Relaxed point defects in Pb2Ti3O8 (C2/m)

Each is one defect in a periodic cell, named by the atoms that it adds and removes. Nearby atoms may have rearranged, and its site needn't be the most stable one. Unless it was free, the lattice is the bulk crystal's, which may come from another functional.

One interstitial P atom (O40PPb10Ti15, charge +2, atomic moments summing to 0.9 μB), loosely relaxed in HSE06:
66
Lattice="-7.8605 -2.9997 4.7954 2.5994 -2.9997 9.6758 -6.1068 8.9991 -0.0283" pbc="T T T"
O -1.605 1.218 0.482
O -2.416 2.919 1.92
O -5.587 3.09 2.075
O -5.664 6.039 2.256
Ti -0.854 1.449 2.426
Ti -6.938 7.383 2.439
Ti -6.89 4.505 2.489
O -8.177 5.956 2.596
O -2.199 -0.019 2.88
O -8.055 2.992 2.953
Pb -10.078 5.828 3.919
Pb -4.103 2.955 4.07
O -6.703 -1.658 4.322
O -0.481 -1.276 4.268
O -6.379 4.374 4.344
O -6.327 1.68 4.403
Ti -1.875 0.011 4.767
Ti -7.699 3.059 4.878
O -9.076 1.763 5.21
O -3.14 -1.477 5.252
O -8.962 4.431 5.324
O -3.242 1.187 5.402
O -3.406 4.749 5.398
Pb -11.744 3.075 5.607
Pb -5.701 -0.103 5.679
Pb -5.613 6.155 5.721
O -7.573 -2.89 6.708
O -1.405 -0.186 6.655
O -7.522 2.898 6.832
Ti -2.694 -1.593 7.012
O -7.677 -0.009 7.033
Ti -8.824 1.554 7.07
Ti -2.718 1.477 7.242
Ti -2.779 4.353 7.16
O -7.58 6.011 7.224
Ti -8.817 4.582 7.272
O -3.983 -3.057 7.394
O -4.033 3.02 7.497
O -10.131 2.992 7.572
O -3.974 6.054 7.738
O -3.689 -0.301 7.966
Pb -5.631 -2.782 8.98
O -8.826 1.453 8.999
Pb -5.693 2.887 8.96
O -8.577 -1.523 9.078
O -2.055 1.341 9.119
O -8.523 4.235 9.083
Ti -3.542 5.883 9.539
Ti -9.891 2.993 9.559
Ti -3.276 0.058 9.838
O -1.46 -1.237 9.976
P -0.044 -0.603 10.085
O -11.084 4.416 10.134
Pb -7.575 0.15 10.234
O -4.578 1.3 10.232
O -4.775 4.565 10.199
O -4.263 -1.516 10.274
Pb -1.238 -3.5 10.699
O -9.377 3.023 11.445
O -9.34 0.1 11.653
Ti -4.401 -4.491 12.111
O -3.019 -3.13 12.119
O -5.497 -2.909 12.234
Ti -4.146 -1.623 12.161
Pb -7.476 -1.924 12.85
O -10.157 1.631 13.857

One interstitial P atom (O40PPb10Ti15, charge +1), loosely relaxed in HSE06:
66
Lattice="-7.8605 -2.9997 4.7954 2.5994 -2.9997 9.6758 -6.1068 8.9991 -0.0283" pbc="T T T"
O -1.404 1.179 0.528
O -5.204 3.178 1.869
Ti -0.86 1.425 2.343
O -2.489 3.039 2.321
Ti -6.883 4.624 2.423
O -5.614 6.035 2.39
P -3.95 2.363 2.527
Ti -6.848 7.435 2.456
O -8.12 6.001 2.577
O -2.075 -0.077 2.914
Pb -10.077 6.099 3.945
O -6.695 -1.579 4.226
O -6.785 1.534 4.242
O -0.343 -1.28 4.336
O -6.616 4.311 4.283
Ti -8.084 3.04 4.661
Ti -1.739 0.031 4.842
Pb -4.634 2.89 5.065
O -9.368 1.708 5.194
O -9.275 4.388 5.207
O -2.99 -1.344 5.351
O -3.084 4.585 5.427
O -2.926 1.358 5.462
Pb -5.822 -0.046 5.589
Pb -11.659 3.033 5.574
Pb -5.617 6.033 5.596
O -7.671 2.945 6.638
O -7.452 -2.91 6.737
O -1.26 -0.047 6.74
O -7.708 0.011 6.901
O -7.506 5.941 6.989
Ti -8.884 1.516 7.073
Ti -2.611 -1.607 7.211
Ti -8.754 4.547 7.235
Ti -2.385 1.533 7.267
O -3.898 -2.97 7.39
O -10.138 2.987 7.61
O -3.647 2.965 7.62
O -3.889 5.926 7.718
O -3.757 0.015 7.765
Pb -5.701 -2.918 8.892
Pb 0.237 -0.13 8.855
Pb -5.557 2.955 8.912
O -8.373 -1.556 9.034
O -8.524 1.571 8.958
O -8.484 4.3 9.009
O -2.106 -1.422 9.1
O -1.924 1.265 9.092
Ti -9.774 2.928 9.502
Ti -3.333 -0.02 9.573
Ti -3.519 5.96 9.565
O -11.05 4.296 10.08
O -4.611 -1.291 10.221
Pb -7.39 0.089 10.228
O -4.498 1.402 10.216
O -4.578 4.502 10.203
Pb -1.215 -3.017 10.627
O -9.264 3.049 11.458
O -9.058 0.03 11.822
O -3.249 -3.066 11.869
Ti -4.392 -4.53 11.974
O -5.769 -3.051 12.066
Ti -4.578 -1.718 12.064
Ti -10.342 1.432 12.052
O -5.563 0.031 12.423
O -9.908 1.772 13.885

One interstitial P atom (O40PPb10Ti15, atomic moments summing to 0.6 μB), relaxed in HSE06:
66
Lattice="-7.8605 -2.9997 4.7954 2.5994 -2.9997 9.6758 -6.1068 8.9991 -0.0283" pbc="T T T"
O -1.464 1.372 0.481
O -5.722 3.006 1.899
O -5.785 6.035 2.185
Ti -0.972 1.561 2.358
Ti -7 4.541 2.358
Ti -7.037 7.427 2.361
O -8.275 5.965 2.545
O -2.207 3.031 2.551
O -2.256 0.01 2.886
Pb -4.093 2.968 4.04
Pb -10.081 5.957 4.003
O -6.742 -1.64 4.249
O -0.54 -1.337 4.239
O -6.579 1.635 4.25
O -6.523 4.346 4.244
Ti -1.903 0.024 4.751
Ti -7.816 2.963 4.755
O -9.136 1.674 5.331
O -9.075 4.393 5.333
O -3.131 4.682 5.299
O -3.047 -1.4 5.363
O -3.122 1.327 5.354
Pb -5.62 6.007 5.532
Pb -5.594 -0.211 5.747
Pb -11.699 3.218 5.689
O -7.676 -2.991 6.651
O -1.372 0.005 6.71
O -7.444 3 6.723
P -5.304 -2.997 6.778
O -7.569 -0.037 7.025
O -7.405 6 7.064
Ti -2.453 -1.466 7.248
Ti -8.805 1.415 7.203
Ti -8.554 4.477 7.198
Ti -2.693 4.468 7.199
Ti -2.689 1.584 7.268
O -3.789 -3 7.411
O -3.941 2.991 7.36
O -4.002 6.006 7.649
O -3.843 -0.043 7.718
O -9.961 3.03 7.663
Pb -5.779 2.936 8.844
Pb 0.328 0.107 8.864
O -8.437 -1.621 9.054
O -2.108 -1.31 9.109
O -2.26 1.396 9.079
O -8.391 1.618 9.087
O -8.283 4.319 9.086
Pb -6.12 -2.932 9.315
Ti -3.706 5.987 9.525
Ti -3.471 0.009 9.647
Ti -9.694 3.038 9.585
O -10.91 4.389 10.115
O -4.968 4.642 10.137
O -4.719 -1.369 10.163
O -4.789 1.338 10.169
Pb -1.244 -3.018 10.449
Pb -7.497 0.026 10.395
O -9.319 2.999 11.533
O -9.302 0.035 11.799
O -3.14 -3.025 11.917
Ti -4.384 -4.425 12.074
Ti -4.361 -1.555 12.062
O -5.664 -2.965 12.152
O -5.631 0.014 12.544
O -10.258 1.639 13.866

One interstitial P atom (O40PPb10Ti15, charge -1), loosely relaxed in HSE06:
66
Lattice="-7.8605 -2.9997 4.7954 2.5994 -2.9997 9.6758 -6.1068 8.9991 -0.0283" pbc="T T T"
O -1.149 1.374 0.548
P -3.507 2.959 2.07
O -5.806 5.926 2.203
Ti -7.086 4.548 2.297
Ti -7.018 7.4 2.367
O -8.307 6.041 2.453
O -1.915 2.977 2.624
O -2.043 0.018 2.858
Pb -10.185 5.962 3.996
O -6.47 -1.649 4.244
O -6.702 1.644 4.171
O -6.776 4.399 4.192
O -0.504 -1.427 4.285
Pb -4.403 3.066 4.535
Ti -8.052 3.014 4.683
Ti -13.834 5.938 4.731
Ti -1.78 0.035 4.792
O -3.11 -1.309 5.282
O -2.957 1.402 5.318
O -9.163 1.576 5.339
O -9.279 4.284 5.316
O -2.837 4.587 5.35
Pb -5.57 0.05 5.485
Pb -5.736 5.962 5.546
Pb -11.64 2.673 5.794
O -7.469 3.007 6.632
O -7.382 -3.03 6.72
O -1.413 -0.043 6.727
O -7.532 6.01 6.924
O -7.311 -0.011 7.056
Ti -2.68 -1.554 7.172
Ti -8.495 -1.519 7.187
Ti -8.515 1.499 7.206
Ti -2.562 1.564 7.246
Ti -8.771 4.555 7.229
O -3.925 -3.028 7.342
O -3.803 3.026 7.4
O -3.961 0 7.624
O -9.908 2.926 7.695
O -3.806 5.982 7.716
Pb -5.754 -3.113 8.838
Pb -5.732 3.124 8.805
O -2.386 -1.395 9.047
Pb 0.311 -0.089 8.962
O -8.323 4.399 9.022
O -8.196 -1.735 9.084
O -2.329 1.307 9.092
O -8.113 1.713 9.058
Ti -3.673 -0.028 9.513
Ti -9.498 2.98 9.633
O -4.967 -1.374 10.095
O -4.96 1.367 10.073
O -10.84 4.298 10.138
O -4.704 4.655 10.162
Pb -7.296 -0.03 10.384
Pb -1.198 -2.731 10.631
O -3.341 0.002 11.475
O -9.143 3.009 11.543
O -3.164 -2.963 11.848
O -9.162 -0.051 11.906
Ti -4.391 -4.466 12.024
Ti -4.447 -1.596 12.014
Ti -10.379 1.422 12.033
O -5.651 -3.07 12.18
O -5.792 -0.005 12.488
O -9.97 1.654 13.904

One interstitial Ni atom (NiO40Pb10Ti15, charge +4), relaxed in HSE06:
66
Lattice="-7.8605 -2.9997 4.7954 2.5994 -2.9997 9.6758 -6.1068 8.9991 -0.0283" pbc="T T T"
O -1.356 1.256 0.497
O -5.702 6.016 1.841
O -5.75 2.989 1.915
Ti -0.887 1.515 2.409
O -2.152 2.98 2.488
Ti -6.987 4.501 2.477
Ti -6.954 7.469 2.459
O -8.15 6.002 2.653
O -2.123 -0.064 2.902
Pb -4.062 2.962 3.929
Pb -10.006 6.015 3.994
O -6.536 -1.736 4.267
O -0.39 -1.348 4.276
O -6.527 1.647 4.285
O -6.427 4.387 4.25
Ti -1.757 -0.002 4.838
Ti -7.754 3 4.868
O -9.104 1.679 5.306
O -2.98 -1.387 5.378
O -3.126 1.342 5.397
O -9.07 4.396 5.353
O -3.196 4.607 5.395
Pb -5.612 -0.058 5.613
Pb -11.21 3.035 5.621
Pb -5.563 6.032 5.715
O -7.528 -2.983 6.717
O -1.392 0.06 6.771
O -7.456 3.008 6.75
O -7.51 -0.032 7.019
Ti -8.765 1.354 7.201
Ti -2.67 1.524 7.186
Ti -2.635 4.493 7.17
Ti -8.716 4.638 7.242
O -7.471 6.012 7.158
Ti -2.633 -1.522 7.263
O -3.867 -2.973 7.448
O -10.031 2.984 7.691
O -3.873 6.004 7.73
O -3.849 -0.023 7.751
O -3.922 2.976 7.805
Pb -6.273 2.957 8.821
Pb -5.767 -2.946 8.855
Pb 0.381 -0.014 8.888
O -8.395 -1.619 9.091
O -8.415 1.596 9.087
O -8.38 4.314 9.134
O -2.162 -1.263 9.177
O -2.341 1.578 9.233
Ti -9.735 2.992 9.571
Ti -3.505 -0.049 9.688
Ni -3.511 2.996 9.66
O -4.657 1.574 10.111
O -4.682 4.414 10.087
O -4.842 -1.269 10.202
O -10.957 4.347 10.155
Pb -7.477 -0.02 10.447
Pb -1.3 -2.991 10.461
O -9.297 2.917 11.532
O -9.334 -0.009 11.787
O -3.155 -2.996 11.867
Ti -4.398 -4.443 12.055
Ti -4.38 -1.562 12.09
O -5.624 -3.009 12.278
O -5.588 0.077 12.584
O -10.227 1.419 14.004
Ti -5.273 -5.957 14.457

One interstitial Ni atom (NiO40Pb10Ti15, charge +3, atomic moments summing to 1 μB), loosely relaxed in HSE06:
66
Lattice="-7.8605 -2.9997 4.7954 2.5994 -2.9997 9.6758 -6.1068 8.9991 -0.0283" pbc="T T T"
O -1.354 1.262 0.498
O -5.743 2.993 1.922
O -5.67 6.011 2.11
Ti -0.9 1.498 2.418
O -2.155 2.978 2.524
Ti -6.961 4.543 2.486
Ti -6.897 7.436 2.472
O -8.156 6.005 2.663
O -2.116 -0.046 2.909
Pb -4.057 2.97 3.963
Pb -10.025 6.017 3.989
O -6.551 -1.727 4.272
O -0.398 -1.334 4.315
O -6.567 1.631 4.293
O -6.481 4.363 4.302
Ti -1.758 0 4.836
Ti -7.79 2.996 4.842
O -9.166 1.679 5.32
O -3.143 4.636 5.343
O -2.999 -1.385 5.377
O -3.117 1.334 5.358
O -9.124 4.381 5.359
Pb -5.624 -0.056 5.605
Pb -11.246 3.036 5.675
Pb -5.568 6.028 5.679
O -7.517 -2.989 6.717
O -7.478 2.998 6.74
O -1.4 0.047 6.764
O -7.519 -0.029 7.007
O -7.469 6.02 7.12
Ti -8.764 1.358 7.203
Ti -2.727 1.563 7.172
Ti -2.662 4.455 7.159
Ti -8.719 4.64 7.239
Ti -2.618 -1.498 7.255
O -3.858 -2.97 7.462
O -3.954 2.988 7.536
O -10.008 3.001 7.701
O -3.881 6.006 7.723
O -3.859 -0.01 7.752
Pb -6.237 2.961 8.766
Pb -5.752 -2.941 8.864
Pb 0.364 -0.016 8.869
O -8.377 -1.615 9.092
O -8.361 1.617 9.082
O -8.319 4.32 9.121
O -2.163 -1.263 9.175
O -2.344 1.579 9.21
Ti -9.695 3.002 9.598
Ti 2.577 -2.98 9.657
Ti -3.493 -0.02 9.693
Ni -3.511 3 9.66
O -4.662 1.569 10.139
O -10.918 4.368 10.148
O -4.679 4.42 10.11
O -4.827 -1.272 10.198
Pb -1.284 -2.984 10.48
Pb -7.458 -0.018 10.453
O -9.295 2.935 11.534
O -9.327 -0.005 11.777
O -3.149 -2.991 11.886
Ti -4.387 -4.444 12.06
Ti -4.393 -1.555 12.085
O -5.63 -3.008 12.26
O -5.59 0.065 12.583
O -10.222 1.431 13.976

One interstitial Ni atom (NiO40Pb10Ti15, charge +2, atomic moments summing to 2 μB), loosely relaxed in HSE06:
66
Lattice="-7.8605 -2.9997 4.7954 2.5994 -2.9997 9.6758 -6.1068 8.9991 -0.0283" pbc="T T T"
O -1.341 1.325 0.516
O -5.742 2.983 1.917
O -5.718 6.008 2.08
Ti -0.893 1.516 2.425
Ti -6.998 4.541 2.408
Ti -6.954 7.449 2.416
O -2.15 2.994 2.565
O -8.202 6.001 2.615
O -2.131 -0.011 2.913
Pb -4.033 2.972 4.006
Pb -10.06 6.021 3.993
O -6.569 -1.67 4.277
O -0.433 -1.348 4.293
O -6.574 1.633 4.298
O -6.523 4.369 4.283
Ti -1.758 0 4.837
Ti -7.787 3.014 4.815
O -9.18 1.677 5.331
O -3.02 -1.375 5.37
O -3.084 1.348 5.38
O -9.157 4.362 5.35
O -3.103 4.63 5.361
Pb -5.625 -0.032 5.608
Pb -5.594 6.026 5.638
Pb -11.261 3.019 5.657
O -7.52 -2.975 6.723
O -7.479 3.001 6.738
O -1.384 0.012 6.759
O -7.508 -0.012 7.023
O -7.475 6.003 7.08
Ti -2.628 -1.516 7.248
Ti -8.757 1.375 7.203
Ti -2.669 1.55 7.229
Ti -2.625 4.458 7.237
Ti -8.726 4.622 7.238
O -3.87 -2.988 7.445
O -3.904 2.992 7.565
O -3.856 -0.025 7.746
O -10.008 2.997 7.704
O -3.881 6.016 7.729
Pb -6.22 2.979 8.783
Pb -5.752 -2.964 8.861
Pb 0.353 -0.009 8.865
O -8.357 -1.625 9.099
O -8.329 1.636 9.09
O -8.305 4.322 9.109
O -2.177 -1.326 9.157
O -2.253 1.443 9.175
Ti -9.699 2.985 9.624
Ti 2.564 -2.963 9.665
Ti -3.48 -0.037 9.686
Ni -3.51 2.999 9.66
O -10.911 4.366 10.143
O -4.769 4.556 10.145
O -4.808 -1.33 10.193
O -4.752 1.439 10.163
Pb -7.422 -0.019 10.448
Pb -1.272 -2.991 10.485
O -9.274 2.969 11.54
O -9.281 -0.002 11.823
O -3.142 -2.997 11.901
Ti -4.386 -4.441 12.071
Ti -4.393 -1.561 12.075
O -5.637 -3.004 12.246
O -5.611 0.032 12.576
O -10.131 1.562 13.953

One interstitial Ni atom (NiO40Pb10Ti15, charge +1, atomic moments summing to 1 μB), relaxed in HSE06:
66
Lattice="-7.8605 -2.9997 4.7954 2.5994 -2.9997 9.6758 -6.1068 8.9991 -0.0283" pbc="T T T"
O -1.337 1.321 0.518
O -5.728 2.986 1.923
Ti -0.899 1.524 2.433
Ti -6.936 4.564 2.429
O -5.649 5.992 2.418
Ti -6.911 7.427 2.433
O -2.149 2.988 2.599
O -8.18 6.002 2.618
O -2.108 -0.014 2.913
Pb -10.057 6.008 3.98
Pb -4.026 2.988 4.064
O -6.572 -1.676 4.277
O -0.434 -1.317 4.339
O -6.608 1.607 4.301
O -6.566 4.325 4.337
Ti -1.759 0 4.836
Ti -7.84 2.992 4.803
O -3.084 1.317 5.335
O -9.229 1.66 5.342
O -9.187 4.357 5.349
O -3.057 4.674 5.308
O -3.03 -1.387 5.369
Pb -5.637 -0.037 5.601
Pb -5.597 6.013 5.58
Pb -11.396 3.015 5.699
O -7.494 -2.982 6.721
O -7.499 2.982 6.73
O -1.408 0.013 6.76
O -7.514 -0.005 7.012
O -7.476 6.01 7.044
Ti -2.617 -1.523 7.24
Ti -8.76 1.396 7.212
Ti -2.711 1.57 7.212
O -3.973 3.006 7.227
Ti -2.687 4.436 7.216
Ti -8.727 4.603 7.229
O -3.864 -2.994 7.457
O -3.883 -0.017 7.748
O -9.986 3.016 7.711
O -3.896 6.012 7.723
Pb -6.089 2.984 8.741
Pb -5.741 -2.964 8.87
Pb 0.353 -0.014 8.859
O -8.348 -1.612 9.1
O -2.258 1.436 9.126
O -8.297 1.643 9.091
O -8.255 4.339 9.098
O -2.181 -1.324 9.156
Ti -9.644 3.008 9.639
Ti 2.57 -2.98 9.672
Ti -3.486 -0.02 9.677
Ni -3.511 3 9.656
O -10.876 4.394 10.14
O -4.806 -1.323 10.192
O -4.75 1.431 10.212
O -4.763 4.563 10.195
Pb -1.272 -2.989 10.491
Pb -7.431 -0.008 10.46
O -9.268 2.989 11.54
O -9.304 -0.003 11.822
O -3.14 -2.996 11.911
Ti -4.378 -4.446 12.065
Ti -4.401 -1.553 12.08
O -5.639 -3.003 12.235
O -5.615 0.011 12.576
O -10.131 1.57 13.904

One interstitial Ni atom (NiO40Pb10Ti15), loosely relaxed in HSE06:
66
Lattice="-7.8605 -2.9997 4.7954 2.5994 -2.9997 9.6758 -6.1068 8.9991 -0.0283" pbc="T T T"
O -1.226 1.334 0.511
O -5.707 2.969 1.842
Ni -3.867 2.977 2.031
O -5.753 5.981 2.212
Ti -7.027 4.57 2.36
Ti -6.983 7.434 2.38
O -2.114 2.991 2.505
O -8.251 5.991 2.527
O -2.106 -0.025 2.888
Pb -10.136 5.977 4.003
O -6.621 1.619 4.248
O -6.519 -1.672 4.276
O -0.475 -1.389 4.301
O -6.649 4.38 4.251
Pb -4.313 3.018 4.533
Ti -1.768 0.004 4.81
Ti -7.951 3 4.753
Ti -13.906 5.942 4.776
O -3.078 -1.357 5.324
O -9.167 1.623 5.3
O -9.208 4.321 5.32
O -3.012 1.339 5.363
O -2.931 4.626 5.389
Pb -5.645 -0.021 5.581
Pb -5.682 6.005 5.58
Pb -11.71 2.86 5.655
O -7.476 -3.028 6.731
O -1.383 -0.04 6.743
O -7.502 2.979 6.683
O -7.47 -0.017 7.049
O -7.498 5.989 6.983
Ti -2.646 -1.583 7.192
Ti -8.725 -1.473 7.188
Ti -8.689 1.444 7.203
Ti -2.567 1.539 7.241
Ti -8.746 4.53 7.224
O -3.896 -3.031 7.388
O -3.832 2.998 7.395
O -3.911 -0.02 7.69
O -9.955 3.003 7.714
O -3.824 5.961 7.736
Pb -5.719 3.019 8.833
Pb -5.732 -3.053 8.85
Pb 0.348 -0.054 8.932
O -8.317 -1.664 9.078
O -2.289 -1.406 9.076
O -2.258 1.325 9.103
O -8.27 1.639 9.07
O -8.285 4.368 9.083
Ti -3.577 -0.039 9.561
Ti -9.562 2.992 9.635
O -4.847 -1.376 10.17
O -4.833 1.338 10.154
O -10.874 4.335 10.154
O -4.772 4.621 10.167
Pb -7.358 -0.031 10.387
Pb -1.28 -2.922 10.499
O -9.187 3.006 11.558
O -3.147 -3.018 11.88
O -9.183 -0.039 11.883
Ti -4.38 -4.485 12.064
Ti -4.408 -1.609 12.063
Ti -10.421 1.428 12.054
O -5.638 -3.041 12.248
O -5.636 -0.01 12.51
O -10.013 1.608 13.949

One interstitial Fe atom (FeO40Pb10Ti15, charge +2, atomic moments summing to 3.9 μB), loosely relaxed in r2SCAN+rVV10:
66
Lattice="-7.8605 -2.9997 4.7954 2.5994 -2.9997 9.6758 -6.1068 8.9991 -0.0283" pbc="T T T"
O -1.335 1.333 0.503
O -5.731 2.975 1.905
O -5.703 5.998 2.126
Ti -6.989 4.542 2.418
Ti -6.963 7.45 2.424
O -2.151 2.998 2.549
O -8.219 6.002 2.599
O -2.126 -0.011 2.895
Pb -4.047 2.974 3.971
Pb -10.104 6.008 3.963
O -6.531 -1.669 4.265
O -0.418 -1.344 4.305
O -6.552 1.632 4.289
O -6.51 4.36 4.289
Ti -7.868 -2.937 4.779
Ti -1.755 0.002 4.821
Ti -7.796 3.005 4.809
O -3.033 -1.379 5.34
O -3.092 1.343 5.337
O -9.168 1.655 5.308
O -9.158 4.366 5.322
O -3.102 4.64 5.327
Pb -5.574 -0.025 5.618
Pb -11.269 3.007 5.647
Pb -5.566 6.024 5.645
O -7.495 -2.966 6.719
O -1.379 0.011 6.748
O -7.47 3.002 6.727
O -7.478 -0.008 7.024
O -7.461 6.002 7.064
Ti -8.736 -1.467 7.213
Ti -2.631 -1.528 7.222
Ti -8.744 1.387 7.193
Ti -2.649 1.55 7.19
Ti -2.628 4.458 7.196
Ti -8.726 4.614 7.215
O -3.887 -2.993 7.415
O -3.911 2.999 7.491
O -3.872 -0.037 7.721
O -10.002 2.995 7.683
O -3.877 6.023 7.71
Pb -5.79 -2.969 8.821
Pb 0.336 -0.01 8.844
Pb -6.202 2.983 8.764
O -8.337 -1.62 9.098
O -2.167 -1.334 9.139
O -2.263 1.435 9.139
O -8.316 1.632 9.088
O -8.303 4.345 9.101
Ti -9.675 2.994 9.6
Fe -3.504 2.999 9.646
Ti -3.492 -0.065 9.66
O -10.916 4.371 10.122
O -4.75 4.563 10.149
O -4.831 -1.332 10.174
O -4.742 1.437 10.157
Pb -7.368 -0.007 10.445
Pb -1.241 -2.986 10.479
O -9.253 2.976 11.518
O -9.256 -0.004 11.809
O -3.122 -2.992 11.882
Ti -4.382 -4.438 12.044
Ti -4.381 -1.558 12.071
O -5.641 -3.006 12.234
O -5.621 0.021 12.567
O -10.129 1.561 13.93

One interstitial Fe atom (FeO40Pb10Ti15, charge +4, atomic moments summing to 3.9 μB), loosely relaxed in r2SCAN+rVV10:
66
Lattice="-7.8605 -2.9997 4.7954 2.5994 -2.9997 9.6758 -6.1068 8.9991 -0.0283" pbc="T T T"
O -1.354 1.258 0.471
O -5.742 3.01 1.902
O -5.653 6.008 2.079
Ti -0.898 1.5 2.402
O -2.167 2.967 2.482
Ti -6.958 4.532 2.507
Ti -6.887 7.434 2.492
O -8.16 6.007 2.654
O -2.11 -0.051 2.889
Pb -4.084 2.973 3.908
Pb -10.053 6.019 3.954
O -6.522 -1.73 4.263
O -0.376 -1.335 4.321
O -6.529 1.63 4.279
O -6.45 4.367 4.299
Ti -1.752 0.001 4.823
Ti -7.765 2.984 4.84
O -3.127 1.337 5.322
O -9.141 1.67 5.292
O -9.099 4.391 5.334
O -3.16 4.632 5.318
O -3.001 -1.387 5.355
Pb -5.573 -0.058 5.613
Pb -11.152 3.04 5.65
Pb -5.528 6.031 5.708
O -7.505 -3.004 6.701
O -7.469 2.993 6.734
O -1.392 0.051 6.754
O -7.489 -0.035 7.004
Ti -2.726 1.565 7.124
Ti -2.652 4.467 7.11
O -7.448 6.031 7.133
Ti -2.607 -1.496 7.24
Ti -8.753 1.334 7.189
Ti -8.721 4.663 7.22
O -3.873 -2.964 7.434
O -3.959 2.99 7.536
O -3.863 0.005 7.737
O -10.004 3.002 7.676
O -3.87 5.988 7.712
Pb -5.792 -2.941 8.824
Pb 0.34 -0.016 8.838
Pb -6.321 2.955 8.76
O -8.363 -1.612 9.082
O -8.375 1.607 9.076
O -8.329 4.328 9.117
O -2.151 -1.259 9.172
O -2.339 1.61 9.199
Ti -9.708 3.016 9.569
Fe -3.506 2.999 9.646
Ti -3.503 -0.047 9.674
O -4.665 1.594 10.119
O -10.941 4.371 10.132
O -4.674 4.388 10.092
O -4.845 -1.269 10.176
Pb -1.245 -2.983 10.481
Pb -7.42 -0.019 10.456
O -9.276 2.938 11.515
O -9.311 -0.008 11.76
O -3.131 -2.992 11.867
Ti -4.376 -4.441 12.037
Ti -4.39 -1.557 12.077
O -5.635 -3.007 12.246
O -5.596 0.061 12.57
O -10.208 1.405 13.969
Ti -5.264 -5.953 14.439

One interstitial Fe atom (FeO40Pb10Ti15, atomic moments summing to 2.1 μB), loosely relaxed in r2SCAN+rVV10:
66
Lattice="-7.8605 -2.9997 4.7954 2.5994 -2.9997 9.6758 -6.1068 8.9991 -0.0283" pbc="T T T"
O -1.331 1.363 0.453
Fe -3.813 3.073 1.232
O -5.708 3.008 1.874
O -5.708 6.022 2.209
Ti -0.933 1.541 2.372
O -2.328 3.011 2.444
Ti -6.993 4.583 2.403
Ti -6.971 7.459 2.38
O -8.244 6.003 2.572
O -2.185 -0.022 2.895
Pb -10.109 6.019 3.998
Pb -4.129 2.98 4.227
O -6.544 -1.63 4.251
O -0.444 -1.321 4.298
O -6.534 1.622 4.27
O -6.522 4.364 4.283
Ti -1.797 -0.002 4.801
Ti -7.867 3.006 4.782
O -9.178 1.652 5.239
O -9.127 4.389 5.311
O -3.04 -1.386 5.389
O -3.084 1.339 5.42
O -3.1 4.648 5.372
Pb -5.63 -0.032 5.64
Pb -11.676 3.054 5.596
Pb -5.595 6.045 5.605
O -7.512 -2.954 6.703
O -7.491 2.945 6.705
O -1.372 -0.004 6.756
O -7.513 -0.012 7.009
O -7.432 5.997 7.09
Ti -8.761 1.448 7.151
Ti -8.73 4.55 7.22
Ti -2.579 -1.561 7.274
Ti -2.579 1.548 7.275
Ti -2.637 4.451 7.251
O -3.874 2.988 7.445
O -3.868 -2.999 7.461
O -3.905 -0.01 7.722
O -10.019 3.024 7.666
O -3.868 6.01 7.696
Pb 0.435 0 8.678
Pb -5.759 -3.01 8.829
Pb -5.772 3.006 8.823
O -8.423 -1.584 9.078
O -8.408 1.563 9.061
O -8.288 4.291 9.086
O -2.174 -1.303 9.201
O -2.166 1.309 9.205
Ti -3.652 0.001 9.585
Ti -9.644 2.978 9.575
Ti 2.584 -2.987 9.651
O -10.904 4.362 10.112
O -4.829 -1.373 10.158
O -4.836 1.383 10.168
O -4.802 4.632 10.151
Pb -1.19 -3.044 10.427
Pb -7.397 -0.006 10.385
O -9.213 2.99 11.513
O -3.048 -3 11.864
O -9.211 -0.008 11.872
Ti -4.288 -4.468 12.032
Ti -4.329 -1.575 12.064
O -5.56 -3.005 12.17
O -5.591 0.008 12.53
O -10.063 1.668 13.912

One interstitial Fe atom (FeO40Pb10Ti15, charge +1, atomic moments summing to 3 μB), relaxed in r2SCAN+rVV10:
66
Lattice="-7.8605 -2.9997 4.7954 2.5994 -2.9997 9.6758 -6.1068 8.9991 -0.0283" pbc="T T T"
O -1.339 1.343 0.513
O -5.739 2.983 1.915
O -5.687 5.999 2.165
Ti -0.899 1.533 2.44
Ti -6.962 4.559 2.397
Ti -6.96 7.459 2.433
O -2.167 3.005 2.571
O -8.218 6.007 2.593
O -2.137 0.013 2.905
Pb -4.059 2.976 4.002
Pb -10.103 6.012 3.969
O -6.54 -1.659 4.278
O -0.404 -1.335 4.325
O -6.559 1.627 4.306
O -6.523 4.364 4.307
Ti -7.878 -2.939 4.798
Ti -1.761 0.001 4.837
Ti -7.798 3.026 4.803
O -3.115 1.333 5.344
O -9.181 1.659 5.325
O -9.166 4.364 5.33
O -3.102 4.637 5.336
O -3.042 -1.386 5.352
Pb -5.582 -0.023 5.632
Pb -5.568 6.024 5.643
Pb -11.282 3.013 5.676
O -7.496 -2.961 6.731
O -7.483 2.996 6.74
O -1.38 -0.014 6.766
O -7.482 -0.002 7.038
O -7.457 5.994 7.074
Ti -2.62 -1.532 7.234
Ti -8.748 1.389 7.203
Ti -2.664 1.538 7.213
Ti -2.663 4.439 7.249
Ti -8.734 4.611 7.24
O -3.895 -2.998 7.432
O -3.938 3 7.477
O -3.882 -0.039 7.738
O -10 3.004 7.702
O -3.884 6.017 7.73
Pb -5.795 -2.972 8.839
Pb -6.203 2.984 8.767
Pb 0.323 -0.006 8.856
O -8.337 -1.614 9.117
O -8.319 1.634 9.111
O -8.301 4.339 9.115
O -2.177 -1.344 9.16
O -2.259 1.43 9.185
Ti -9.69 2.974 9.638
Ti -3.5 -0.063 9.673
Fe -3.51 3 9.654
O -10.925 4.374 10.134
O -4.763 4.569 10.134
O -4.836 -1.34 10.191
O -4.786 1.415 10.152
Pb -1.243 -2.993 10.494
Pb -7.381 -0.015 10.471
O -9.255 2.997 11.538
O -9.267 -0.008 11.844
O -3.125 -2.992 11.9
Ti -4.37 -4.445 12.055
Ti -4.407 -1.557 12.091
O -5.651 -3.007 12.247
O -5.629 0.005 12.579
O -10.093 1.585 13.963
